Relaxed point defects in Y2Al5C5 (P-6m2)

Each is one defect in a periodic cell, named by the atoms that it adds and removes. Nearby atoms may have rearranged, and its site needn't be the most stable one. Unless it was free, the lattice is the bulk crystal's, which may come from another functional.

One interstitial He atom (Al15C15HeY6), relaxed in PBEsol with the lattice free:
37
Lattice="5.0999 2.9444 -0.0005 0 5.8889 -0.001 0 -0.0026 15.9878" pbc="T T T"
C 0.046 1.936 -0.001
C 1.751 4.88 -0.001
C 3.448 7.825 -0.002
Al 0.05 3.9 0.12
Al 1.746 6.844 0.119
Al 0.002 1.916 2.006
Al 1.795 4.86 2.005
Al 3.448 7.866 2.005
C 0.05 3.9 2.654
C 1.746 6.844 2.654
C 3.448 3.897 2.778
Y 1.742 2.914 4.283
Y 0.054 5.858 4.282
Y 3.448 5.865 4.329
C 0.035 1.943 5.889
C 1.761 4.887 5.888
C 3.448 7.811 5.889
Al 0.086 3.921 6.6
Al 3.448 3.856 6.594
Al 1.71 6.865 6.6
He 3.448 5.86 7.989
Al 0.086 3.918 9.387
Al 3.448 3.852 9.381
Al 1.711 6.862 9.387
C 0.036 1.941 10.09
C 1.76 4.885 10.09
C 3.448 7.807 10.09
Y 1.754 2.919 11.704
Y 0.042 5.863 11.704
Y 3.448 5.856 11.656
C 0.05 3.897 13.234
C 1.746 6.842 13.233
C 3.448 3.894 13.369
Al 0.087 1.962 13.982
Al 1.709 4.906 13.981
Al 3.448 7.764 13.981
Al 3.448 3.894 15.782
